Monoclinic Ca4Ag3PdZn2 from first principles

This crystal was derived from Ca2Pd2Zn (Immm; itself a constructed crystal) by replacing 75% of the Pd by Ag in an ordered pattern.

How was it computed?
We optimised the atoms and lattice with plane-wave r2SCAN in our DFT code, keeping the symmetry. For comparison we relaxed it with the hybrid HSE06 (our DFT code), PBEsol (our DFT code) and the machine-learned potential PET-OMat-S.

Computing times, on virtual CPUs of a shared AMD EPYC server
Method | k-points | One run
r2SCAN (our DFT code) | 7×7×7 | 2.2 min on 2 CPUs
r2SCAN (VASP) | 7×7×7 | not given
PBEsol (our DFT code) | 7×7×7 | 3.1 min on 1 CPU
r2SCAN+SOC (our DFT code) | 7×7×7 | 2.5 min on 6 CPUs
HSE06 (our DFT code) | 7×7×7 | 92 s on 16 CPUs
PET-OMat-S | n/a | under 1 s on 1 CPU
One run is the wall time to compute the 10-atom cell from scratch, at fixed geometry with those k-points, plus any analysis of its bands, orbitals and charges, which differs between methods.

HSE06 tends to make a metal's bands too wide and its moments too large, so a GGA is often nearer to measurement. The density of states is a broadened average over interpolated bands, and can be 20% or more from the value at the Fermi level itself.

Where are the atoms?
The crystal is monoclinic, C2 (No. 5), with a = 10.052 Å, b = 5.823 Å, c = 8.765 Å, β = 116.0°. Its sites are Ca 4c (0.2985, 0.001, 0.145), 4c (0.1941, 0.493, 0.342); Zn 4c (0.0007, 0.008, 0.246); Ag 2a (0, 0.739, 0), 2b (0, 0.748, 1/2), 2b (0, 0.259, 1/2); Pd 2a (0, 0.251, 0).

What does the calculation predict?
Property | r2SCAN | HSE06 | PBEsol | PET-OMat-S
Formation energy (eV/atom) | −0.387 | −0.389 | −0.382 | −0.403
Volume per atom (Å³) | 23.06 | 23.93 | 22.40 | 23.68
Bulk modulus (GPa) | n/a | n/a | n/a | 46
Density of states within 0.4 eV of E_F (states/eV per atom) | 0.51 | 0.44 | 0.54 | n/a

It has no band gap in r2SCAN. It has none in HSE06 either.

What is known of its stability?
At 0 K, PET-OMat-S finds no imaginary vibration in a supercell of 80 atoms. Its r2SCAN energy of mixing from Ca2Pd2Zn and Ca2Ag2Zn in the Immm structure is +7 meV/atom.